Relaxed structures from a DFT study of these cases:
- MoCl5 adsorbed on a full inhibitor layer of diethyl sulfide (bound by Et2S → C2H5S* + C2H5*; 2.6 per nm²) on bare Mo(110)
- MoCl5 adsorbed on a full inhibitor layer of diethyl sulfide (bound by Et2S → C2H5S* + C2H5*; 2.6 per nm²), less one molecule per cell, on bare Mo(110)
- the reaction MoCl5 → MoCl4* + Cl* at a full inhibitor layer of diethyl sulfide (bound by Et2S → C2H5S* + C2H5*; 2.6 per nm²), less one molecule per cell, on bare Mo(110)

They can include metastable forms and reference structures, such as a clean host or a free molecule. Learned potentials proposed many of the starting structures, and made any amorphous part.

A slab (C12Cl5H30Mo89S3, net moment 0.9 μB), relaxed in r2SCAN+rVV10 with the first 44 atoms held:
139
Lattice="12.9631 0 0 -6.1003 11.8623 0 0 0 25" pbc="T T F"
Mo 6.482 0 6
Mo 9.15 0.539 6
Mo 11.819 1.078 6
Mo 1.525 1.618 6
Mo 4.194 2.157 6
Mo 6.863 2.696 6
Mo 9.532 3.235 6
Mo -0.762 3.774 6
Mo 1.906 4.314 6
Mo 4.575 4.853 6
Mo 7.244 5.392 6
Mo -3.05 5.931 6
Mo -0.381 6.47 6
Mo 2.288 7.01 6
Mo 4.957 7.549 6
Mo 7.625 8.088 6
Mo -2.669 8.627 6
Mo 0 9.166 6
Mo 2.669 9.706 6
Mo 5.338 10.245 6
Mo -4.957 10.784 6
Mo -2.288 11.323 6
Mo 0 0 8.223
Mo 2.669 0.539 8.223
Mo 5.338 1.078 8.223
Mo 8.007 1.618 8.223
Mo 10.676 2.157 8.223
Mo 0.381 2.696 8.223
Mo 3.05 3.235 8.223
Mo 5.719 3.774 8.223
Mo 8.388 4.314 8.223
Mo -1.906 4.853 8.223
Mo 0.763 5.392 8.223
Mo 3.431 5.931 8.223
Mo 6.1 6.47 8.223
Mo 8.769 7.01 8.223
Mo -1.525 7.549 8.223
Mo 1.144 8.088 8.223
Mo 3.813 8.627 8.223
Mo 6.482 9.166 8.223
Mo -3.813 9.706 8.223
Mo -1.144 10.245 8.223
Mo 1.525 10.784 8.223
Mo 4.194 11.323 8.223
Mo 9.152 0.517 10.441
Mo 11.8 1.102 10.415
Mo 1.523 1.625 10.435
Mo 2.301 6.997 10.41
Mo 0.004 9.166 10.425
Mo -2.321 11.329 10.425
Mo 0.367 11.832 10.446
Mo 4.213 2.173 10.478
Mo 6.871 2.694 10.455
Mo 9.513 3.221 10.474
Mo -0.785 3.768 10.477
Mo 1.905 4.305 10.461
Mo 4.594 4.865 10.464
Mo 7.247 5.374 10.474
Mo 9.898 5.924 10.47
Mo -0.381 6.458 10.464
Mo 4.97 7.561 10.461
Mo 7.667 8.101 10.476
Mo -2.658 8.612 10.455
Mo 2.667 9.697 10.465
Mo 5.347 10.246 10.455
Mo -4.96 10.795 10.453
Mo 1.16 8.093 12.521
Mo 0.012 0.065 12.56
Mo 2.695 0.605 12.622
Mo 5.273 1.066 12.631
Mo 8.031 1.52 12.569
Mo 0.351 2.729 12.605
Mo 3.009 3.2 12.585
Mo -1.858 4.857 12.591
Mo 3.446 5.89 12.564
Mo 6.191 6.542 12.6
Mo -1.508 7.559 12.611
Mo 6.417 9.166 12.62
Mo -1.164 10.288 12.556
Mo 4.243 11.285 12.571
Mo 10.636 2.084 12.736
Mo 8.4 4.292 12.729
Mo 0.779 5.388 12.675
Mo 8.774 7.075 12.7
Mo 3.83 8.639 12.662
Mo 1.452 10.759 12.711
Mo 5.746 3.766 12.76
Mo -3.837 9.68 12.771
S -0.079 9.101 14.328
C -0.203 4.364 14.403
S 5.013 5.442 14.386
C 4.821 9.704 14.414
S -4.653 11.386 14.394
H 1.36 5.983 14.577
H 3.274 8.083 14.644
H 0.018 3.307 14.691
H -1.266 4.499 14.71
C -3.631 8.196 14.674
H 5.883 9.512 14.707
H 4.663 10.77 14.699
Cl 5.769 2.243 14.806
H -2.859 7.419 14.848
H -3.047 9.12 14.845
Cl 8.174 0.033 14.891
Mo 8.374 2.545 14.881
Cl 8.814 4.915 15.123
Cl 10.706 2.054 15.22
C 0.684 5.301 15.2
C 3.912 8.804 15.242
H 7.52 7.302 15.516
H 1.397 4.76 15.822
H 0.103 6.003 15.801
C 8.248 8.081 15.75
H 7.696 9.019 15.839
H 3.188 9.388 15.811
H 4.482 8.151 15.905
H 1.661 2.014 16.013
H -1.809 10.705 15.978
H 3.247 1.236 16.06
C 5.341 5.297 16.209
C -0.203 9.284 16.183
C -4.519 11.732 16.218
H 6.182 4.608 16.306
H -0.249 11.441 16.344
C 2.236 1.208 16.474
H 3.764 3.863 16.54
H 5.663 6.288 16.533
H -0.76 8.405 16.513
H 0.82 9.222 16.558
C -0.887 10.582 16.552
H -3.954 10.9 16.642
H -5.545 11.689 16.587
H 8.677 7.843 16.731
C 4.113 4.816 16.945
H 3.3 5.542 16.88
Cl 7.851 2.429 17.262
H 2.295 1.393 17.55
H -1.134 10.584 17.617
H 4.357 4.664 17.999

A slab (C12Cl5H30Mo89S3, net moment 0.9 μB), relaxed in r2SCAN+rVV10 with the first 44 atoms held:
139
Lattice="12.9631 0 0 -6.1003 11.8623 0 0 0 25" pbc="T T F"
Mo 6.482 0 6
Mo 9.15 0.539 6
Mo 11.819 1.078 6
Mo 1.525 1.618 6
Mo 4.194 2.157 6
Mo 6.863 2.696 6
Mo 9.532 3.235 6
Mo -0.762 3.774 6
Mo 1.906 4.314 6
Mo 4.575 4.853 6
Mo 7.244 5.392 6
Mo -3.05 5.931 6
Mo -0.381 6.47 6
Mo 2.288 7.01 6
Mo 4.957 7.549 6
Mo 7.625 8.088 6
Mo -2.669 8.627 6
Mo 0 9.166 6
Mo 2.669 9.706 6
Mo 5.338 10.245 6
Mo -4.957 10.784 6
Mo -2.288 11.323 6
Mo 0 0 8.223
Mo 2.669 0.539 8.223
Mo 5.338 1.078 8.223
Mo 8.007 1.618 8.223
Mo 10.676 2.157 8.223
Mo 0.381 2.696 8.223
Mo 3.05 3.235 8.223
Mo 5.719 3.774 8.223
Mo 8.388 4.314 8.223
Mo -1.906 4.853 8.223
Mo 0.763 5.392 8.223
Mo 3.431 5.931 8.223
Mo 6.1 6.47 8.223
Mo 8.769 7.01 8.223
Mo -1.525 7.549 8.223
Mo 1.144 8.088 8.223
Mo 3.813 8.627 8.223
Mo 6.482 9.166 8.223
Mo -3.813 9.706 8.223
Mo -1.144 10.245 8.223
Mo 1.525 10.784 8.223
Mo 4.194 11.323 8.223
Mo 9.152 0.517 10.437
Mo 11.803 1.098 10.426
Mo 1.521 1.626 10.434
Mo 2.303 6.995 10.405
Mo 0.005 9.166 10.427
Mo -2.32 11.324 10.426
Mo 0.367 11.831 10.445
Mo 4.216 2.175 10.473
Mo 6.872 2.693 10.46
Mo 9.513 3.219 10.476
Mo -0.787 3.767 10.476
Mo 1.906 4.306 10.461
Mo 4.595 4.862 10.467
Mo 7.247 5.373 10.476
Mo 9.897 5.924 10.466
Mo -0.381 6.459 10.462
Mo 4.969 7.559 10.459
Mo 7.669 8.102 10.468
Mo -2.661 8.614 10.46
Mo 2.669 9.696 10.464
Mo 5.349 10.248 10.456
Mo -4.96 10.799 10.456
Mo 1.164 8.095 12.523
Mo 0.017 0.072 12.589
Mo 2.686 0.605 12.598
Mo 5.263 1.064 12.628
Mo 8.034 1.515 12.571
Mo 0.344 2.734 12.602
Mo 3.006 3.204 12.582
Mo -1.869 4.854 12.587
Mo 3.448 5.891 12.569
Mo 6.189 6.541 12.597
Mo -1.503 7.552 12.604
Mo 6.419 9.17 12.606
Mo -1.168 10.28 12.564
Mo 4.249 11.29 12.564
Mo 10.622 2.086 12.747
Mo 8.387 4.301 12.733
Mo 0.777 5.389 12.674
Mo 8.777 7.065 12.691
Mo 3.827 8.639 12.663
Mo 1.448 10.761 12.707
Mo 5.746 3.754 12.77
Mo -3.859 9.683 12.791
S -0.092 9.051 14.332
C -0.235 4.366 14.39
S 5.013 5.445 14.384
C 4.837 9.728 14.393
S -4.584 11.431 14.433
H 1.34 5.969 14.595
H -0.034 3.308 14.684
H -1.303 4.514 14.683
H -3.199 7.306 14.7
H 3.284 8.119 14.667
C -3.772 8.268 14.676
H 5.905 9.566 14.68
H 4.659 10.796 14.672
Cl 5.682 2.24 14.823
Cl 8.095 0.037 14.904
Mo 8.27 2.553 14.888
H -2.978 8.972 14.962
Cl 8.693 4.922 15.149
Cl 10.618 2.092 15.228
C 0.645 5.296 15.204
C 3.958 8.821 15.246
H 7.282 7.569 15.455
H 1.804 2.249 15.689
H 1.338 4.747 15.843
H 0.056 6 15.792
C 8.112 8.213 15.756
H 4.554 8.155 15.872
H 3.269 9.402 15.86
H 7.703 9.208 15.95
C 1.991 0.156 16.136
H 3.081 0.154 16.138
C 5.303 5.31 16.214
C 0.053 9.253 16.182
H -0.702 11.269 16.177
H 6.103 4.58 16.338
H 0.331 1.526 16.362
C 1.421 1.527 16.417
H 1.1 9.504 16.354
H 3.657 3.959 16.547
H 5.674 6.287 16.53
H -0.155 8.268 16.603
H -1.921 10.034 16.554
H 8.508 7.818 16.699
C -0.879 10.324 16.694
H 3.258 5.665 16.824
H -4.478 11.263 16.832
C 4.037 4.907 16.933
Cl 7.784 2.42 17.275
H 1.717 1.851 17.418
H -0.709 10.485 17.762
H 4.248 4.778 17.997

A slab (C12H30Mo88S3), relaxed in r2SCAN+rVV10 with the first 44 atoms held:
133
Lattice="12.9631 0 0 -6.1003 11.8623 0 0 0 25" pbc="T T F"
Mo 6.482 0 6
Mo 9.15 0.539 6
Mo 11.819 1.078 6
Mo 1.525 1.618 6
Mo 4.194 2.157 6
Mo 6.863 2.696 6
Mo 9.532 3.235 6
Mo -0.762 3.774 6
Mo 1.906 4.314 6
Mo 4.575 4.853 6
Mo 7.244 5.392 6
Mo -3.05 5.931 6
Mo -0.381 6.47 6
Mo 2.288 7.01 6
Mo 4.957 7.549 6
Mo 7.625 8.088 6
Mo -2.669 8.627 6
Mo 0 9.166 6
Mo 2.669 9.706 6
Mo 5.338 10.245 6
Mo -4.957 10.784 6
Mo -2.288 11.323 6
Mo 0 0 8.223
Mo 2.669 0.539 8.223
Mo 5.338 1.078 8.223
Mo 8.007 1.618 8.223
Mo 10.676 2.157 8.223
Mo 0.381 2.696 8.223
Mo 3.05 3.235 8.223
Mo 5.719 3.774 8.223
Mo 8.388 4.314 8.223
Mo -1.906 4.853 8.223
Mo 0.763 5.392 8.223
Mo 3.431 5.931 8.223
Mo 6.1 6.47 8.223
Mo 8.769 7.01 8.223
Mo -1.525 7.549 8.223
Mo 1.144 8.088 8.223
Mo 3.813 8.627 8.223
Mo 6.482 9.166 8.223
Mo -3.813 9.706 8.223
Mo -1.144 10.245 8.223
Mo 1.525 10.784 8.223
Mo 4.194 11.323 8.223
Mo 9.151 0.535 10.443
Mo 11.799 1.089 10.435
Mo 6.879 2.669 10.412
Mo 4.576 4.856 10.446
Mo 2.279 7.011 10.422
Mo -2.662 8.614 10.443
Mo -2.319 11.322 10.444
Mo 1.526 1.621 10.461
Mo 4.204 2.168 10.469
Mo 9.531 3.247 10.457
Mo -0.764 3.778 10.457
Mo 1.909 4.308 10.472
Mo 7.239 5.386 10.465
Mo -3.054 5.941 10.457
Mo -0.367 6.457 10.457
Mo 4.955 7.556 10.472
Mo 7.649 8.084 10.474
Mo 0.001 9.168 10.457
Mo 2.676 9.703 10.48
Mo 5.346 10.241 10.459
Mo -4.954 10.787 10.472
Mo 0.371 11.858 10.457
Mo 0.018 0.057 12.613
Mo 2.745 0.622 12.637
Mo 5.366 1.105 12.609
Mo 8.014 1.592 12.592
Mo 10.643 2.067 12.577
Mo 0.362 2.739 12.626
Mo 3.042 3.206 12.646
Mo 5.741 3.737 12.616
Mo 8.425 4.269 12.559
Mo -1.886 4.8 12.607
Mo 0.734 5.402 12.65
Mo 3.395 5.91 12.567
Mo 6.128 6.475 12.621
Mo -1.588 7.544 12.598
Mo 1.08 8.086 12.605
Mo 6.412 9.134 12.622
Mo -1.136 10.271 12.587
Mo 8.776 7.004 12.703
Mo 3.815 8.639 12.667
Mo -3.824 9.705 12.724
Mo 1.558 10.849 12.651
Mo 4.228 11.303 12.652
C -0.273 4.353 14.414
S 4.902 5.174 14.351
S 0.337 9.641 14.382
C 4.824 9.695 14.402
S -4.547 11.351 14.381
C -3.11 7.922 14.479
H -0.081 3.254 14.625
H -1.393 4.419 14.606
H 8.214 6.371 14.6
H -2.037 7.715 14.724
H 3.287 8.072 14.67
H 5.901 9.519 14.676
H 4.656 10.768 14.698
H -3.265 8.963 14.82
C 8.952 6.966 15.244
C 3.946 8.785 15.253
H 1.473 5.04 15.515
H 0.124 6.172 15.549
C 0.386 5.111 15.579
H 5.198 0.007 15.831
H 9.514 6.189 15.763
H 6.93 0.312 15.896
H 8.289 7.491 15.936
H 4.541 8.126 15.888
H 3.241 9.36 15.853
C 5.266 5.24 16.179
C 0.29 10.105 16.184
C -4.333 11.493 16.213
H 5.959 4.415 16.35
H 5.789 6.184 16.345
C 0.024 11.585 16.34
H 1.749 0.703 16.416
H -3.332 11.11 16.425
H 0.076 4.707 16.551
H -0.5 9.488 16.619
H 1.247 9.803 16.611
H 7.555 9.681 16.695
H 6.558 11.14 16.698
H 3.481 4.188 16.773
H 3.316 5.947 16.775
C 3.999 5.124 16.994
C -5.421 10.743 16.952
H -0.064 11.846 17.399
H -5.281 10.833 18.032
H 4.228 5.144 18.063

A slab (C12H30Mo88S3), relaxed in r2SCAN+rVV10 with the first 44 atoms held:
133
Lattice="12.9631 0 0 -6.1003 11.8623 0 0 0 25" pbc="T T F"
Mo 6.482 0 6
Mo 9.15 0.539 6
Mo 11.819 1.078 6
Mo 1.525 1.618 6
Mo 4.194 2.157 6
Mo 6.863 2.696 6
Mo 9.532 3.235 6
Mo -0.762 3.774 6
Mo 1.906 4.314 6
Mo 4.575 4.853 6
Mo 7.244 5.392 6
Mo -3.05 5.931 6
Mo -0.381 6.47 6
Mo 2.288 7.01 6
Mo 4.957 7.549 6
Mo 7.625 8.088 6
Mo -2.669 8.627 6
Mo 0 9.166 6
Mo 2.669 9.706 6
Mo 5.338 10.245 6
Mo -4.957 10.784 6
Mo -2.288 11.323 6
Mo 0 0 8.223
Mo 2.669 0.539 8.223
Mo 5.338 1.078 8.223
Mo 8.007 1.618 8.223
Mo 10.676 2.157 8.223
Mo 0.381 2.696 8.223
Mo 3.05 3.235 8.223
Mo 5.719 3.774 8.223
Mo 8.388 4.314 8.223
Mo -1.906 4.853 8.223
Mo 0.763 5.392 8.223
Mo 3.431 5.931 8.223
Mo 6.1 6.47 8.223
Mo 8.769 7.01 8.223
Mo -1.525 7.549 8.223
Mo 1.144 8.088 8.223
Mo 3.813 8.627 8.223
Mo 6.482 9.166 8.223
Mo -3.813 9.706 8.223
Mo -1.144 10.245 8.223
Mo 1.525 10.784 8.223
Mo 4.194 11.323 8.223
Mo 9.152 0.534 10.441
Mo 11.798 1.085 10.433
Mo 6.889 2.677 10.412
Mo 4.567 4.848 10.439
Mo 2.28 7.014 10.417
Mo -2.663 8.614 10.448
Mo -2.319 11.325 10.442
Mo 6.475 -0.001 10.459
Mo 1.525 1.621 10.466
Mo 4.205 2.169 10.469
Mo 9.531 3.247 10.45
Mo -0.759 3.779 10.459
Mo 1.903 4.308 10.472
Mo 7.233 5.391 10.466
Mo -3.052 5.94 10.461
Mo -0.371 6.455 10.46
Mo 4.959 7.557 10.47
Mo 7.648 8.08 10.476
Mo -0.001 9.171 10.458
Mo 2.679 9.706 10.477
Mo 5.348 10.243 10.46
Mo -4.955 10.782 10.472
Mo 3.428 5.937 12.542
Mo 0.019 0.06 12.625
Mo 2.739 0.624 12.631
Mo 5.363 1.098 12.598
Mo 8.019 1.595 12.591
Mo 10.643 2.068 12.573
Mo 0.361 2.729 12.622
Mo 5.768 3.761 12.615
Mo 8.42 4.269 12.573
Mo -1.902 4.793 12.605
Mo 6.13 6.458 12.601
Mo -1.59 7.549 12.602
Mo 1.09 8.108 12.584
Mo 6.414 9.136 12.613
Mo -1.13 10.276 12.591
Mo 3.06 3.221 12.68
Mo 0.725 5.409 12.676
Mo 8.776 7.01 12.699
Mo 3.823 8.63 12.677
Mo -3.821 9.714 12.72
Mo 1.563 10.857 12.659
Mo 4.225 11.297 12.657
C -0.295 4.324 14.392
S 4.35 4.604 14.362
S 0.347 9.617 14.38
C 4.847 9.679 14.415
S -4.544 11.356 14.394
C -3.116 7.925 14.481
H 1.22 5.974 14.646
H 8.2 6.389 14.608
H -0.081 3.262 14.683
H -1.383 4.449 14.662
H -2.046 7.696 14.724
H 3.293 8.066 14.656
H 5.925 9.511 14.686
H 4.664 10.747 14.713
H -3.248 8.969 14.82
C 0.552 5.266 15.237
C 8.929 6.991 15.251
C 3.976 8.751 15.25
H -0.058 5.942 15.841
H 9.477 6.217 15.791
H 4.573 8.058 15.848
H 1.254 4.719 15.868
H 8.264 7.536 15.924
H 3.287 9.312 15.884
H -0.75 11.837 15.889
H 1.815 1.953 15.953
H 4.224 2.143 16.007
H 7.091 0.161 16.065
H 5.883 2.732 16.054
C 4.392 4.28 16.198
C 0.295 9.984 16.204
C -4.288 11.677 16.204
H 0.238 1.279 16.375
C 0.124 11.468 16.434
H -3.215 11.562 16.37
C 4.884 2.879 16.473
C 1.311 1.197 16.562
H 3.377 4.453 16.56
H 5.052 5.045 16.612
H -0.547 9.403 16.587
H 1.219 9.591 16.632
H -4.824 10.889 16.738
H 4.921 2.689 17.549
H -0.009 11.683 17.498
H 1.5 1.409 17.618

A slab (C12Cl5H30Mo89S3, net moment 0.8 μB), relaxed in r2SCAN+rVV10 with the first 44 atoms held:
139
Lattice="12.9631 0 0 -6.1003 11.8623 0 0 0 25" pbc="T T F"
Mo 6.482 0 6
Mo 9.15 0.539 6
Mo 11.819 1.078 6
Mo 1.525 1.618 6
Mo 4.194 2.157 6
Mo 6.863 2.696 6
Mo 9.532 3.235 6
Mo -0.762 3.774 6
Mo 1.906 4.314 6
Mo 4.575 4.853 6
Mo 7.244 5.392 6
Mo -3.05 5.931 6
Mo -0.381 6.47 6
Mo 2.288 7.01 6
Mo 4.957 7.549 6
Mo 7.625 8.088 6
Mo -2.669 8.627 6
Mo 0 9.166 6
Mo 2.669 9.706 6
Mo 5.338 10.245 6
Mo -4.957 10.784 6
Mo -2.288 11.323 6
Mo 0 0 8.223
Mo 2.669 0.539 8.223
Mo 5.338 1.078 8.223
Mo 8.007 1.618 8.223
Mo 10.676 2.157 8.223
Mo 0.381 2.696 8.223
Mo 3.05 3.235 8.223
Mo 5.719 3.774 8.223
Mo 8.388 4.314 8.223
Mo -1.906 4.853 8.223
Mo 0.763 5.392 8.223
Mo 3.431 5.931 8.223
Mo 6.1 6.47 8.223
Mo 8.769 7.01 8.223
Mo -1.525 7.549 8.223
Mo 1.144 8.088 8.223
Mo 3.813 8.627 8.223
Mo 6.482 9.166 8.223
Mo -3.813 9.706 8.223
Mo -1.144 10.245 8.223
Mo 1.525 10.784 8.223
Mo 4.194 11.323 8.223
Mo 11.83 1.067 10.398
Mo 4.199 2.163 10.421
Mo 9.541 3.249 10.444
Mo 4.581 4.845 10.444
Mo 2.277 7.006 10.381
Mo -2.664 8.6 10.445
Mo -0.002 9.177 10.436
Mo 5.335 10.237 10.447
Mo -2.312 11.333 10.44
Mo 6.48 0 10.475
Mo 9.14 0.532 10.474
Mo 1.531 1.642 10.481
Mo 6.885 2.683 10.455
Mo -0.755 3.774 10.498
Mo 1.902 4.31 10.461
Mo 7.242 5.392 10.463
Mo 9.905 5.919 10.504
Mo -0.391 6.459 10.455
Mo 4.955 7.564 10.458
Mo 7.65 8.087 10.474
Mo 2.671 9.704 10.464
Mo -4.956 10.782 10.462
Mo 3.437 5.977 12.514
Mo 1.114 8.096 12.508
Mo -1.171 10.236 12.534
Mo -6.053 11.856 12.535
Mo 2.768 0.615 12.631
Mo 5.329 1.076 12.629
Mo 8.073 1.665 12.632
Mo 10.685 2.077 12.604
Mo 5.643 3.782 12.573
Mo 6.111 6.519 12.616
Mo -1.551 7.546 12.645
Mo 6.379 9.141 12.627
Mo 4.181 11.253 12.608
Mo 0.39 2.751 12.662
Mo 3.02 3.225 12.673
Mo 8.382 4.295 12.713
Mo -1.941 4.865 12.704
Mo 0.796 5.367 12.693
Mo 8.736 7.054 12.709
Mo 3.788 8.647 12.665
Mo -3.827 9.691 12.708
Mo 1.472 10.809 12.774
S 4.862 5.264 14.347
S 0.161 9.282 14.341
C 4.784 9.737 14.414
S -4.53 11.331 14.362
C 1.516 3.93 14.479
H 1.053 6.19 14.536
C -3.19 8.022 14.485
Cl 6.832 0.752 14.57
H 8.028 6.601 14.579
H 2.565 3.563 14.677
H 5.865 9.562 14.674
H 4.624 10.808 14.703
Cl -0.875 1.728 14.762
Mo 9.842 2.822 14.813
H -2.178 7.642 14.76
H 3.324 8.079 14.774
H -3.18 9.08 14.804
H 0.91 3.21 15.032
Cl 7.82 4.034 15.167
Cl -1.892 4.855 15.233
C 1.362 5.289 15.169
C 8.717 7.241 15.232
C 3.923 8.858 15.321
H 2.307 5.634 15.587
H 8.011 7.903 15.734
H 0.595 5.249 15.942
H 9.134 6.507 15.92
H 3.192 9.463 15.86
H 4.536 8.287 16.023
C 4.984 5.31 16.211
C 0.195 8.998 16.182
C -4.404 11.521 16.205
H 1.718 0.738 16.367
H 5.29 3.181 16.373
H 6.005 5.624 16.428
H -0.675 8.366 16.376
H 1.097 8.409 16.362
Cl 9.398 1.212 16.494
H 4.294 6.09 16.537
H -3.43 11.106 16.473
H 3.617 3.687 16.646
H 6.452 11.292 16.632
H 7.377 9.784 16.722
H -0.691 10.898 16.698
C 4.661 3.958 16.811
H 1.067 10.877 16.819
C -5.556 10.855 16.927
C 0.166 10.283 16.979
H 4.839 3.977 17.89
H 0.09 10.054 18.045
H -5.442 10.987 18.006
